Relaxed crystal structures

Sb (Cmce), relaxed in r2SCAN+rVV10:
{"group": "Cmce", "cell": {"a": 4.29, "b": 12.312, "c": 4.836}, "sites": [["Sb", "8f", 0, 0.1145, 0.0498]]}

Sb (Pm-3m), relaxed in r2SCAN+rVV10:
{"group": "Pm-3m", "cell": {"a": 3.07}, "sites": [["Sb", "1a", 0, 0, 0]]}

Sb (P63mc), relaxed in r2SCAN+rVV10:
{"group": "P6_3mc", "cell": {"a": 4.153, "c": 8.968}, "sites": [["Sb", "2a", 0, 0, 0], ["Sb", "2b", "1/3", "2/3", 0.1781]]}

Sb (Imma), relaxed in r2SCAN+rVV10:
{"group": "Imma", "cell": {"a": 4.285, "b": 6.197, "c": 4.587}, "sites": [["Sb", "4e", 0, 0.25, 0.0393]]}

Sb (Cccm), relaxed in r2SCAN+rVV10:
{"group": "Cccm", "cell": {"a": 12.4, "b": 4.767, "c": 4.294}, "sites": [["Sb", "8l", 0.1358, 0.2043, 0]]}

Sb (P-3m1), relaxed in r2SCAN+rVV10:
{"group": "P-3m1", "cell": {"a": 4.099, "c": 4.713}, "sites": [["Sb", "2d", "1/3", "2/3", 0.1723]]}

Sb (Cmce), relaxed in r2SCAN+rVV10:
{"group": "Cmce", "cell": {"a": 4.28, "b": 24.967, "c": 4.662}, "sites": [["Sb", "8f", 0, 0.0662, 0.0411], ["Sb", "8f", 0, 0.1826, 0.9561]]}
